Relaxed surfaces of Cs2Mg2PtTiSb2O12 (P-1)

Miller indices refer to the conventional cell with roughly a = 10.1 Å, b = 10.6 Å, c = 6.1 Å, alpha = 107.0°, beta = 90.5°, gamma = 88.7°. A slab's termination, or an adsorbate's site, needn't be the most stable one. Unless it was free, the lattice is the bulk crystal's, which may come from another functional.

A (010) slab (8 Cs, 8 Mg, 48 O, 4 Pt, 8 Sb and 4 Ti atoms), relaxed in r2SCAN with the first 48 atoms held:
80
Lattice="6.1079 0 0 -0.1694 10.1409 0 0 0 35.9273" pbc="T T F"
O 4.591 1.051 12.533
O 1.387 0.991 12.675
O 2.836 3.431 13.106
O 4.405 6.06 13.148
O -0.056 3.431 13.179
O 1.295 5.994 13.234
O 2.938 8.626 13.225
O 5.868 8.676 13.2
Sb 1.403 2.404 14.06
Mg 4.437 2.38 14.078
Pt 2.889 5.145 14.166
Ti 5.943 5.145 14.166
Mg 1.341 7.91 14.254
Sb 4.375 7.886 14.271
O 6.018 1.614 15.131
O 2.841 1.664 15.106
O 4.483 4.296 15.098
O 1.373 4.23 15.184
O 2.942 6.859 15.226
O 5.834 6.859 15.153
O 4.391 9.298 15.657
O 1.188 9.239 15.799
Mg 2.93 0.15 16.47
Sb 6.063 0.19 16.509
O 4.544 1.05 17.462
Cs 3.251 3.51 17.512
O 1.342 1.151 17.577
Cs 1.346 6.846 17.588
O 5.815 9.228 18.339
O 2.706 9.288 18.4
Ti 1.407 0.112 19.24
Pt 4.461 0.112 19.24
O 2.937 1.136 20.142
O 6.046 1.076 20.081
Cs 1.298 3.518 20.893
O 1.302 9.213 20.904
Cs 5.5 6.854 20.969
O 4.208 9.315 21.019
Sb 2.858 0.033 21.972
Mg 5.991 0.073 22.011
O 1.456 1.126 22.682
O 4.361 1.066 22.824
O 2.917 3.505 23.328
O 5.81 3.505 23.255
O 1.27 6.134 23.297
O 2.734 8.75 23.35
O 4.269 6.069 23.383
O 5.911 8.7 23.375
O 5.771 9.471 8.174
O 2.771 8.99 8.351
Ti 4.202 9.751 9.171
Pt 1.249 10.065 9.167
O 3.109 0.871 9.882
O 6.059 0.967 10.085
Cs 4.57 3.39 10.607
Cs 2.513 6.627 10.704
O 4.468 8.968 10.826
O 1.295 9.212 10.906
Sb 5.822 10.112 11.844
Mg 3.024 0 11.923
Mg 1.306 2.462 24.226
Sb 4.384 2.491 24.198
Ti 2.78 5.216 24.296
Pt 5.862 5.217 24.326
Sb 1.24 7.964 24.429
Mg 4.312 7.975 24.401
O 5.821 1.73 25.23
O 2.899 1.713 25.271
O 4.352 4.301 25.337
O 1.346 4.361 25.27
O 2.695 6.908 25.302
O 5.912 6.926 25.389
O 1.29 9.326 25.825
O 4.146 9.232 26.014
Mg 5.942 0.261 26.568
Sb 2.979 0.355 26.69
O 1.45 0.849 27.704
Cs 4.16 6.857 27.685
O 4.412 0.999 27.771
Cs 0.068 3.333 27.795

A (100) slab (8 Cs, 8 Mg, 48 O, 4 Pt, 8 Sb and 4 Ti atoms), relaxed in r2SCAN with the first 48 atoms held:
80
Lattice="6.1079 0 0 -2.9738 10.1495 0 0 0 35.9239" pbc="T T F"
O -0.036 0.878 12.6
O 2.894 0.902 12.65
O 1.462 3.344 13.131
O 4.368 3.229 13.231
O 2.866 5.848 13.224
O -0.132 5.909 13.164
O 1.348 8.449 13.194
O -1.556 8.591 13.255
Mg -0.126 2.23 14.124
Sb 2.849 2.27 14.084
Ti 1.398 5 14.182
Pt 4.452 5 14.182
Mg 2.921 7.77 14.241
Sb -0.054 7.731 14.281
O 4.352 1.41 15.11
O -0.071 4.152 15.141
O -1.573 6.772 15.134
O 1.447 1.551 15.171
O 2.928 4.092 15.2
O 1.333 6.656 15.234
O -0.099 9.098 15.715
O 2.832 9.123 15.765
Sb 4.368 0.014 16.513
Mg -1.68 10.146 16.488
O 2.908 0.888 17.546
O 5.801 0.961 17.546
Cs 1.289 3.323 17.577
Cs 3.242 6.704 17.593
O 1.364 9.026 18.331
O -1.634 9.112 18.397
Ti -0.174 10.038 19.253
Pt 2.88 10.038 19.253
O 4.26 0.814 20.109
O 1.261 0.9 20.175
Cs -0.617 3.222 20.912
Cs 1.337 6.603 20.929
O -0.282 9.038 20.96
O 2.933 8.965 20.959
Sb -1.742 9.912 21.993
Mg 1.332 9.93 22.017
O -0.206 0.803 22.74
O 2.725 0.828 22.79
O 1.293 3.27 23.272
O -0.302 5.835 23.305
O 1.179 8.375 23.334
O 4.199 3.154 23.372
O 2.697 5.774 23.365
O -1.726 8.516 23.395
O -1.433 9.37 8.187
O 1.523 8.917 8.379
Ti 0.104 9.7 9.213
Pt 3.08 9.959 9.171
O 4.388 0.768 9.924
O 1.424 0.854 10.106
Cs 1.729 6.505 10.634
Cs -0.405 3.244 10.662
O -0.141 8.93 10.889
O 3.039 9.023 10.865
Sb -1.567 10.004 11.877
Mg 1.492 9.995 11.928
Sb 2.682 2.204 24.208
Mg -0.285 2.176 24.256
Pt 4.281 4.927 24.327
Ti 1.233 4.915 24.362
Sb -0.223 7.653 24.421
Mg 2.751 7.683 24.368
O 4.193 1.358 25.228
O 1.292 1.484 25.304
O -0.238 4.076 25.29
O -1.746 6.687 25.289
O 2.757 4.014 25.356
O 1.163 6.56 25.384
O -0.246 8.989 25.838
O 2.635 8.945 25.992
Mg -1.824 10.105 26.573
Sb 4.241 0.031 26.667
O 5.7 0.725 27.695
Cs 2.939 6.606 27.68
O 2.754 0.468 27.768
Cs 1.094 3.005 27.886

A (101) slab (12 Cs, 12 Mg, 72 O, 6 Pt, 12 Sb and 6 Ti atoms), relaxed in r2SCAN with the first 51 atoms held:
120
Lattice="10.6224 0 0 -1.9233 11.7705 0 0 0 31.3452" pbc="T T F"
Mg 9.233 6.199 12.467
O 7.967 4.64 12.823
O 8.492 1.733 12.942
O 7.044 10.438 12.918
O 7.968 7.717 13.099
O 6.07 2.806 13.218
O 4.988 5.615 13.306
O 4.741 11.643 13.288
O 5.181 8.586 13.382
Sb 3.888 7.124 13.726
Cs 3.341 3.2 13.947
O 2.124 5.927 13.894
Cs 2.077 11.188 14.098
Mg 6.519 4.638 14.244
O 2.523 8.452 14.299
Pt 7.079 1.522 14.401
Pt 0.806 7.407 14.401
O -0.911 6.363 14.502
Mg 5.715 10.176 14.558
Cs -0.465 3.627 14.704
O -0.512 8.888 14.907
Cs -1.73 11.615 14.854
Sb 8.346 7.691 15.076
O 7.053 6.229 15.419
O 7.493 3.171 15.513
O 7.246 9.2 15.495
O 8.088 0.239 15.584
O 4.266 7.097 15.702
O 5.665 1.311 15.859
O 5.19 4.377 15.883
O 4.267 10.175 15.979
Mg 3.001 8.615 16.335
O 1.148 7.478 16.408
Sb 5.595 6.106 16.783
Ti 6.178 3.004 16.915
Ti -0.095 8.889 16.915
O 1.468 10.074 16.855
O 8.964 7.704 16.974
Sb 4.837 11.672 17.047
O -1.339 10.3 17.422
Mg 7.431 9.162 17.495
O 7.165 1.63 17.946
O 6.165 7.603 17.851
O 6.69 4.696 17.97
O 6.166 10.68 18.127
O 4.267 5.769 18.246
O 4.862 2.836 18.316
O 3.186 8.578 18.334
O 3.379 11.549 18.41
Sb 2.085 10.087 18.754
O 0.322 8.89 18.922
Cs 6.443 0.762 6.123
O 5.972 11.529 8.122
O 6.656 2.634 8.156
O 6.751 5.592 8.212
O 6.908 8.767 8.191
O 3.863 3.299 8.473
Sb 5.684 4.151 8.775
Cs 4.058 8.381 8.809
O 0.756 3.608 9.065
Mg 7.894 1.433 9.216
Pt 2.595 4.571 9.282
O 4.278 5.572 9.339
Pt 6.878 10.268 9.346
Mg 7.337 7.102 9.378
O 1.218 5.996 9.929
Cs 0.001 8.794 9.927
Sb -0.456 4.687 10.122
O 9.029 6.214 10.236
O 8.823 3.233 10.297
O 9.179 0.269 10.428
O 7.955 9.004 10.567
O 6.021 4.116 10.725
Cs 1.105 1.381 10.752
O 5.566 10.127 10.843
O 6.885 1.421 10.914
O 6.038 7.221 10.928
O 2.84 4.487 11.33
Mg 4.802 5.685 11.307
Sb 7.384 3.12 11.771
O 3.252 7.115 11.812
Ti 7.959 0.033 11.9
Ti 1.718 6.033 11.878
O 0.099 4.684 11.961
Sb 6.659 8.694 12.018
O 0.409 7.317 12.359
Cs 1.383 6.182 19.099
Mg 4.724 7.589 19.198
Cs 2.049 2.436 19.343
O 0.728 11.421 19.337
Pt 5.31 4.479 19.408
Pt -0.997 10.366 19.441
O 7.926 9.331 19.507
Mg 5.924 1.392 19.582
O 10.226 0.102 19.912
Sb 6.555 10.69 20.077
O 5.285 9.145 20.341
O 5.833 6.131 20.52
O 7.247 0.282 20.567
O 6.376 3.218 20.554
O 2.462 10.003 20.774
O 3.931 4.261 20.913
O 3.325 7.288 21.036
O 4.334 1.392 21.124
O -0.674 10.347 21.406
Mg 1.102 11.602 21.365
Sb 3.962 9.034 21.757
Ti 10.557 0.217 21.878
Ti 4.705 6.032 21.912
O 7.105 10.544 21.943
O 1.519 1.013 22.019
Sb 5.155 2.883 22.037
Cs 8.106 7.878 22.004
Mg 7.434 0.24 22.555
O 9.35 1.164 22.777
O 5.008 7.596 22.807
O 4.193 10.425 22.966
O 6.341 1.896 23.135
O 5.217 4.578 23.06
Cs 8.486 3.641 23.652

A (1-11) slab (12 Cs, 12 Mg, 72 O, 6 Pt, 12 Sb and 6 Ti atoms), relaxed in r2SCAN with the first 57 atoms held:
120
Lattice="10.5762 0 0 1.6936 11.8057 0 0 0 32.1227" pbc="T T F"
Mg 3.091 7.254 12.414
O 4.54 5.824 12.586
O 3.511 3.04 12.841
Sb 10.893 4.907 12.787
O 4.467 8.811 12.959
O 4.76 11.79 12.952
O 6.257 3.806 13.185
O 7.463 6.169 13.225
Cs 9.443 1.292 13.544
Cs 10.698 9.281 13.656
O 10.399 6.524 13.834
O 9.167 4.249 13.863
O 1.659 1.763 14.275
O 1.564 4.64 14.343
Mg 5.634 5.599 14.255
O 2.559 7.565 14.347
O 2.878 10.503 14.266
Sb 2.908 3.242 14.737
Ti 2.588 0.1 14.817
Pt 8.723 6.003 14.817
Sb 3.961 8.763 14.898
O 4.311 4.44 15.288
O 5.305 7.366 15.292
O 3.991 1.502 15.369
Mg 1.235 6.406 15.38
O 5.211 10.242 15.36
O 7.046 5.482 15.801
O 8.279 7.757 15.772
Cs 6.748 2.724 15.979
Cs 8.002 10.714 16.091
O 9.982 5.836 16.41
O 11.189 8.2 16.45
O 2.11 0.216 16.683
O 2.403 3.194 16.676
Sb 6.553 7.098 16.848
O 3.359 8.965 16.794
O 2.329 6.182 17.049
Mg 3.778 4.751 17.221
Pt 3.447 1.6 17.335
Ti 9.582 7.503 17.335
Mg 4.809 10.256 17.449
O 6.258 8.825 17.621
Sb 2.034 7.908 17.822
O 5.228 6.042 17.876
O 4.491 0.007 17.994
O 4.783 2.985 17.987
O 7.974 6.807 18.22
O 9.181 9.17 18.26
Cs 11.161 4.293 18.579
Cs 0.146 0.477 18.691
O 10.884 7.25 18.898
O 1.541 9.525 18.869
O 2.902 1.699 19.301
O 3.376 4.764 19.309
Mg 7.352 8.6 19.29
O 3.282 7.641 19.378
O 4.276 10.566 19.382
Cs 9.438 6.068 7.789
O 5.774 2.926 8.245
O 8.542 3.63 8.756
O 2.094 10.401 8.821
O 0.99 4.646 9.085
O 10.619 1.53 9.226
Mg 4.038 2.701 9.21
O 1.285 7.52 9.235
Sb 1.245 0.181 9.647
O 2.913 1.139 9.577
Pt 6.961 3.209 9.699
Ti 2.411 8.863 9.846
Sb 2.172 5.816 9.927
Mg 10.08 3.27 10.088
O 3.578 4.424 10.196
O 3.553 7.244 10.178
O 4.042 10.285 10.376
O 5.286 2.527 10.777
O 6.523 4.808 10.785
Cs 6.394 7.713 11.016
Cs 6.863 11.55 10.968
O 8.271 2.918 11.313
O 9.505 5.244 11.412
O 0.831 0.24 11.586
O 2.065 9.06 11.613
Sb 4.846 4.097 11.848
O 1.66 6.005 11.79
O 0.665 3.226 11.895
Mg 2.024 1.781 12.267
Ti 7.927 4.517 12.288
Pt 3.466 10.416 12.302
Ti 4.321 3.076 19.832
Sb 4.623 6.238 19.78
Pt 10.41 8.972 19.861
Sb 5.688 11.748 19.961
O 6.001 7.481 20.213
O 5.273 1.489 20.335
O 7.007 10.353 20.315
O 5.683 4.448 20.436
Mg 2.958 9.409 20.405
O 8.771 8.436 20.831
O 9.97 10.68 20.85
O 11.722 8.587 21.376
Cs 8.245 1.755 21.476
O 4.279 6.267 21.73
O 2.104 11.277 21.657
O 3.358 0.26 21.786
O 3.894 3.292 21.757
Mg 5.514 8.142 21.967
Sb 8.245 10.093 21.972
O 3.999 9.301 22.113
Mg 4.95 1.436 22.364
Pt 5.27 4.566 22.424
Ti 11.35 10.012 22.48
O 6.274 0.037 22.639
O 6.139 2.975 22.944
O 6.996 8.936 22.86
Sb 3.576 10.99 22.985
O 9.712 9.662 23.253
Cs 8.712 6.802 23.368
O 5.592 5.615 23.819
Cs 2.564 7.039 23.835
O 1.889 9.85 23.854

A (11-1) slab (8 Cs, 8 Mg, 48 O, 4 Pt, 8 Sb and 4 Ti atoms), relaxed in r2SCAN with the first 32 atoms held:
80
Lattice="10.5762 0 0 -1.7412 11.6221 0 0 0 28.4729" pbc="T T F"
O 4.844 0.049 12.447
Sb 1.377 10.41 12.414
Cs 7.263 2.643 12.712
O 2.798 9.076 12.847
Sb 0.526 1.309 12.883
Pt -0.012 4.379 13.008
Ti 4.406 10.19 13.008
Sb -0.55 7.449 13.133
O 6.013 11.305 13.169
Cs 3.289 6.115 13.304
O 5.708 8.709 13.569
Sb 7.434 9.971 13.602
O 8.759 11.389 14.004
O 10.02 2.725 14.075
O 9.52 5.746 14.06
O 8.682 8.489 14.147
O 1.082 10.602 14.296
O 1.776 1.646 14.395
O 0.852 7.571 14.447
O 1.325 4.506 14.533
Mg 2.176 9.044 14.935
O 4.005 10.221 14.914
Cs 4.568 1.249 15.169
Mg -0.367 11.466 15.449
O 6.941 9.871 15.525
Ti 0.847 2.947 15.565
O 3.588 7.646 15.605
Pt 5.264 8.758 15.565
Mg 0.32 6.051 15.681
Cs 7.702 4.646 15.962
O 6.524 7.295 16.216
Mg 8.353 8.473 16.196
O 0.077 4.576 9.418
Cs 2.084 7.907 9.388
O -0.751 7.373 9.456
O 7.081 0.7 9.966
Ti -0.636 5.825 10.44
Mg -0.306 2.999 10.534
O 2.04 10.487 10.532
Pt 3.792 11.462 10.582
Mg 9.164 8.738 10.73
O 5.009 9.974 11.044
Cs 6.074 7.25 11.055
Mg 6.666 11.4 11.148
O 9.718 1.262 11.444
O 9.118 4.312 11.494
O 7.78 9.83 11.649
O 8.721 7.098 11.733
O 1.804 0.191 11.896
O 0.126 8.936 11.938
O 1.068 3.01 11.972
O 0.593 6.065 11.953
O 0.369 1.257 16.591
O -0.978 9.936 16.578
O -0.061 4.191 16.728
O 9.523 6.969 16.684
O 2.78 0.013 17.037
O 2.199 3.03 16.972
O 1.846 9.019 17.024
O 1.792 6.059 17.121
Sb 3.151 7.491 17.521
O 4.825 8.789 17.535
O 4.592 6.126 17.832
Sb 0.35 9.923 17.919
Pt 1.669 1.373 18.035
Cs 7.261 11.293 18.219
Sb 1.209 4.497 18.338
Ti 6.211 7.089 18.344
O 7.821 8.36 18.367
O 7.642 5.834 18.583
Sb 9.242 6.973 18.553
O 0.67 2.712 19.067
O -0.111 8.452 19.102
O -0.341 11.361 19.14
O -0.175 5.6 19.262
O 2.851 7.666 19.375
O 2.636 4.631 19.558
Mg 3.921 6.028 19.745
O 5.576 7.141 20.008
Cs 4.31 9.582 20.663

A (011) slab (12 Cs, 12 Mg, 72 O, 6 Pt, 12 Sb and 6 Ti atoms), relaxed in r2SCAN with the first 50 atoms held:
120
Lattice="10.1423 0 0 0.2289 13.725 0 0 0 30.4412" pbc="T T F"
O 8.576 2.744 12.65
Mg 10.244 7.235 12.573
O 3.329 2.663 12.706
O 4.22 5.129 12.849
O 1.077 11.909 12.804
Cs 6.864 12.868 13.069
O 9.224 5.547 13.219
Ti 5.045 3.447 13.311
Ti 10.231 10.309 13.311
O 0.866 1.347 13.404
Cs 3.455 7.751 13.554
O 5.87 1.765 13.774
O 9.242 8.71 13.819
O 6.761 4.231 13.917
O 1.514 4.15 13.973
Mg 10.218 13.384 14.049
Sb 2.278 2.344 14.366
O 0.974 6.872 14.446
Cs 3.496 11.566 14.386
Mg 7.785 2.467 14.518
O 9.19 11.508 14.466
O 3.281 0.663 14.795
Sb 0.089 5.155 14.916
O 8.473 0.624 15.015
O 4.105 3.175 15.123
O 1.087 9.934 15.062
O 9.115 3.698 15.461
Pt 4.994 1.391 15.569
Pt 10.18 8.254 15.569
O 1.101 12.81 15.678
O 6.112 13.333 16.016
O 1.515 2.159 16.124
O 9.13 6.573 16.077
Sb 10.128 11.353 16.223
O 6.707 2.12 16.344
Mg 2.203 0.316 16.621
O 1.026 5 16.673
O 9.243 9.636 16.693
Sb 7.71 0.438 16.773
Cs 6.721 4.942 16.753
Mg 10.142 3.124 17.089
O 3.456 12.277 17.222
O 8.703 12.358 17.166
O 0.975 7.798 17.32
O 4.118 1.018 17.365
Cs 6.762 8.756 17.585
O 9.122 1.436 17.735
Ti 10.129 6.198 17.827
Ti 5.172 13.061 17.827
O 0.993 10.961 17.92
Cs 2.485 10.244 7.373
O 0.83 0.593 7.633
O 3.492 6.854 8.16
Cs 6.81 3.249 8.538
O 1.038 5.264 8.768
Ti 10.035 0.454 9.015
Ti 4.973 7.775 8.982
O 6.818 7.957 8.993
O 4.591 9.447 8.999
O 5.977 5.751 9.334
O 1.5 8.22 9.316
O 9.228 12.705 9.336
Cs 3.255 1.912 9.616
Sb 2.312 6.364 9.634
O 9.327 2.093 9.798
Mg 10.175 4.074 9.831
O 1.079 10.948 9.918
Mg 7.797 6.656 10.045
O 3.429 4.766 10.263
O 8.552 4.837 10.507
Sb 0.41 9.231 10.507
O 0.995 0.292 10.621
O 4.224 7.257 10.722
O 9.202 7.92 10.864
Pt 10.284 12.327 11.041
Pt 5.108 5.502 11.057
O 1.039 3.209 11.245
Cs 6.576 9.506 11.401
O 6.033 3.707 11.505
O 1.557 6.26 11.471
O 9.289 10.65 11.56
Sb 10.034 1.761 11.718
O 6.8 6.28 11.874
O 9.112 0.036 12.128
Mg 2.37 4.481 12.088
Sb 7.778 4.583 12.271
O 1.222 9.057 12.251
Cs 3.357 3.524 18.164
O 6.002 11.37 18.241
O 9.059 4.624 18.282
O 6.616 0.132 18.418
O 1.374 0.052 18.523
Mg 10.097 9.275 18.506
Cs 3.354 7.435 18.824
O 8.927 7.455 18.869
Sb 2.425 12.017 18.899
O 0.766 2.814 18.999
Mg 7.857 12.114 18.995
O 3.371 10.225 19.494
O 8.638 10.254 19.457
Sb 10.05 1.06 19.586
O 0.788 5.881 19.604
O 4.208 12.749 19.623
Pt 9.819 4.134 20.013
O 9.077 13.313 19.957
Pt 5.177 11.008 20.188
O 0.901 8.474 20.396
O 8.901 2.553 20.52
Sb 9.604 7.184 20.647
O 1.537 11.711 20.607
O 6.106 9.408 20.896
Mg 1.984 9.935 20.89
O 6.845 11.822 20.859
Cs 6.431 1.011 21.246
O 8.919 5.485 21.232
Sb 7.95 10.158 21.234
O 0.687 0.694 21.283
Mg 10.197 12.635 21.433
O 8.519 8.308 21.761
O 9.224 11.098 22.266

A (101) slab (12 Cs, 12 Mg, 72 O, 6 Pt, 12 Sb and 6 Ti atoms), relaxed in r2SCAN with the first 51 atoms held:
120
Lattice="10.6224 0 0 -1.9233 11.7705 0 0 0 31.3065" pbc="T T F"
O 0.463 7.337 12.512
Mg 9.233 6.199 12.585
O 7.967 4.64 12.941
O 7.044 10.438 13.037
O 8.492 1.733 13.061
O 7.968 7.717 13.218
O 6.07 2.806 13.336
O 4.988 5.615 13.425
O 4.741 11.643 13.407
O 5.181 8.586 13.501
Sb 3.888 7.124 13.845
O 2.124 5.927 14.013
Cs 3.341 3.2 14.066
Cs 2.077 11.188 14.216
Mg 6.519 4.638 14.362
O 2.523 8.452 14.418
Pt 7.079 1.522 14.519
Pt 0.806 7.407 14.519
O -0.911 6.363 14.621
Mg 5.715 10.176 14.676
Cs -0.465 3.627 14.823
O -0.512 8.888 15.026
Cs -1.73 11.615 14.973
Sb 8.346 7.691 15.194
O 7.053 6.229 15.538
O 7.493 3.171 15.632
O 7.246 9.2 15.614
O 8.088 0.239 15.702
O 4.266 7.097 15.821
O 5.665 1.311 15.978
O 5.19 4.377 16.002
O 4.267 10.175 16.097
O 1.148 7.478 16.526
Mg 3.001 8.615 16.453
Sb 5.595 6.106 16.901
Ti 6.178 3.004 17.033
Ti -0.095 8.889 17.033
O 1.468 10.074 16.974
O 8.964 7.704 17.093
Sb 4.837 11.672 17.165
O -1.339 10.3 17.54
Mg 7.431 9.162 17.613
O 6.165 7.603 17.969
O 7.165 1.63 18.065
O 6.69 4.696 18.089
O 6.166 10.68 18.246
O 4.862 2.836 18.435
O 4.267 5.769 18.364
O 3.186 8.578 18.453
O 3.379 11.549 18.529
Sb 2.085 10.087 18.872
Cs 8.237 4.553 6.149
O -0.774 4.866 8.15
O 7.023 8.944 8.238
O 6.745 2.756 8.257
O 6.762 5.707 8.333
O 5.755 11.583 8.398
Cs 4.88 0.474 8.668
O 4.007 3.179 8.817
Sb 5.747 4.231 8.947
Mg 8.037 1.582 9.319
Cs 3.649 8.286 9.263
O 4.308 5.57 9.441
Pt 6.74 10.276 9.429
O 1.017 3.396 9.563
Pt 2.682 4.445 9.569
Mg 7.512 7.121 9.614
Sb -0.471 4.744 9.99
O 1.364 5.937 10.03
O 9.168 0.182 10.508
O 8.861 3.171 10.464
O 8.993 6.185 10.565
O 7.871 9.068 10.641
O 6.08 4.161 10.871
O 6.895 1.416 10.995
O 6.037 7.251 11.038
O 5.446 10.188 10.965
Cs 0.824 1.471 11.437
Mg 4.806 5.716 11.446
O 3.022 4.477 11.477
Sb 7.435 3.135 11.886
Ti 1.604 6.04 11.943
Ti 7.881 0.008 11.984
O 0.161 4.707 11.972
O 3.27 7.094 11.951
Sb 6.67 8.696 12.144
O 0.331 8.914 19.047
Cs 2.117 2.393 19.132
Cs 1.413 6.21 19.251
Mg 4.743 7.623 19.305
O 0.705 11.431 19.389
Pt 5.255 4.499 19.537
Pt -0.995 10.37 19.541
O 7.931 9.314 19.616
Mg 5.82 1.361 19.765
O 10.214 0.111 19.993
Sb 6.571 10.67 20.17
Cs 8.886 3.016 20.316
O 5.204 9.233 20.414
O 5.702 6.188 20.596
O 7.344 0.359 20.711
O 6.149 3.213 20.86
O 3.739 4.365 20.915
O 2.449 10.103 20.888
O 4.262 1.361 21.079
O 3.173 7.434 21.282
Mg 1.053 11.651 21.395
O -0.641 10.39 21.537
Ti 0.037 0.214 21.941
O 1.503 1.188 21.923
Sb 3.933 9.163 21.886
O 7.153 10.453 22.017
Ti 4.6 6.228 22.056
Sb 4.623 3.011 22.155
Cs 8.129 7.796 22.181
Mg 5.813 11.757 22.674
O 9.369 1.13 22.776
O 5.048 7.82 22.89
O 4.221 10.604 23.05
O 4.963 4.897 23.178

A (2-21) slab (16 Cs, 16 Mg, 96 O, 8 Pt, 16 Sb and 8 Ti atoms), relaxed in r2SCAN with the first 77 atoms held:
160
Lattice="13.6194 0 0 -5.4162 13.7455 0 0 0 31.1814" pbc="T T F"
O 3.209 0.988 12.383
Sb 4.339 5.719 12.425
O 0.989 4.318 12.459
O 7.525 7.809 12.51
O 10.31 6.96 12.553
O 5.797 0.289 12.88
O 11.655 4.747 12.917
Ti 1.336 6.146 13.037
Pt -1.372 13.018 13.037
O 4.637 7.544 13.156
O -3.125 12.002 13.194
O 5.982 5.331 13.521
O 8.767 4.482 13.564
Sb -1.667 6.572 13.649
O 1.683 7.973 13.615
O -0.537 11.304 13.691
Cs 10.843 2.252 13.834
Sb 7.033 3.676 13.79
O -1.267 8.403 14.039
Mg -2.324 10.152 13.999
O 5.408 2.573 14.115
O 3.034 5.755 14.118
Mg 6.457 7.248 14.155
O 9.461 9.257 14.167
O 7.86 1.808 14.442
Cs 2.514 2.832 14.444
O 0.059 6.083 14.526
Ti 6.081 0.809 14.716
Pt 3.372 7.682 14.716
O 6.686 9.281 14.906
Cs 4.231 12.532 14.988
O -1.115 13.556 14.99
O 10.904 6.107 15.265
Mg 0.288 8.116 15.277
O 3.711 9.609 15.314
O 1.337 12.791 15.317
Mg 9.069 5.212 15.433
O 8.012 6.961 15.393
Sb -0.288 11.688 15.642
Cs -4.098 13.113 15.598
O 7.282 4.061 15.741
O 5.062 7.391 15.817
Sb 8.412 8.792 15.783
O 0.763 10.033 15.911
O -2.022 10.882 15.868
O 9.87 3.362 16.238
O 2.108 7.82 16.275
Pt 8.117 2.346 16.395
Ti 5.409 9.218 16.395
O 8.71 10.617 16.514
O 6.364 1.329 16.552
O -0.78 7.555 16.922
O 10.054 8.404 16.879
O 8.952 0.631 17.049
Sb 2.406 9.645 17.007
O 5.756 11.046 16.973
Sb -2.514 6.749 17.148
Cs 1.297 5.324 17.192
O 2.805 11.476 17.397
Mg 1.749 13.225 17.357
O 9.481 5.646 17.473
O 7.106 8.828 17.476
Mg -3.089 10.321 17.513
O -0.086 12.33 17.525
O -1.686 4.881 17.8
Cs 6.587 5.905 17.802
O 4.132 9.156 17.884
Ti 10.153 3.882 18.074
Pt 7.445 10.755 18.074
Cs 0.101 1.859 18.346
O 8.374 2.883 18.348
O -2.861 12.354 18.264
O 1.357 9.18 18.623
Mg 4.361 11.188 18.635
O 10.826 2.118 18.675
O 7.784 12.682 18.672
O -1.534 10.034 18.751
Cs 5.048 1.099 7.485
O 12.155 3.067 8.3
O 9.478 4.159 8.321
Cs 10.367 6.976 8.283
O -2.704 13.613 8.624
O -0.174 0.698 8.828
Mg -4.516 12.787 8.914
O 7.397 11.605 9.077
O 6.766 8.75 9.322
Sb 0.011 2.465 9.407
Ti 10.692 3.582 9.373
O -3.785 10.876 9.559
O 0.54 4.387 9.781
Pt 8.058 9.967 9.757
O 1.884 2.261 10.133
Sb 7.734 3.553 10.141
O 4.627 1.474 10.15
O 11.235 5.077 10.347
Sb 2.957 0.577 10.388
O 8.985 8.242 10.381
Cs 4.014 8.735 10.502
O 9.51 2.829 10.696
O 8.226 5.336 10.685
Mg 7.149 6.976 10.758
Mg 2.238 4.136 10.928
O 5.325 6.27 10.87
O -4.11 13.177 10.902
O 12.542 2.658 11.025
O -1.594 12.452 11.094
Cs 6.526 13.289 11.142
Pt -0.707 4.631 11.389
Ti -3.271 11.5 11.362
O 2.572 6.179 11.529
Cs 0.167 9.528 11.509
O 8.432 10.508 11.613
O 6.867 3.036 11.921
Mg 9.771 5.122 11.923
Mg 5.032 2.119 12.01
O 3.906 3.882 11.99
O -0.367 6.556 11.978
O -2.747 9.713 11.982
Sb 9.246 8.607 12.295
Mg -0.543 8.331 18.764
Cs 5.308 2.473 18.874
Sb 9.188 1.074 19.068
O -2.261 7.171 19.088
O 9.086 10.476 19.199
Sb -1.172 11.838 19.151
O 7.454 0.208 19.256
O 4.83 13.108 19.373
O 0.378 6.436 19.567
Pt -1.454 5.453 19.733
O 6.176 10.925 19.704
O -0.864 13.659 19.807
O 10.447 4.456 19.908
Ti -3.952 12.157 19.925
Sb 6.616 12.829 20.208
O -0.593 3.742 20.327
O 0.497 11.447 20.35
O 1.869 0.374 20.361
Sb 1.555 9.738 20.465
O 3.212 10.613 20.474
Mg 11.144 2.622 20.743
Cs 5.143 8.423 20.738
O -2.481 11.543 20.728
Mg 0.931 13.374 20.696
O 12.303 0.863 20.879
O 9.33 1.707 20.869
O -0.089 8.753 20.958
O 2.254 8 21.234
Ti 0.718 6.899 21.273
O 8.187 12.384 21.314
Cs -3.095 8.739 21.362
Pt 3.57 0.431 21.532
O -1.173 6.02 21.648
Mg 0.574 0.777 21.863
O 5.331 0.834 21.963
Sb -0.342 4.099 22.244
O 1.117 5.446 22.387
O 0.661 2.57 22.642
O 11.525 3.472 22.659
O 2.36 0.266 22.842
Cs 8.864 2.903 23.297
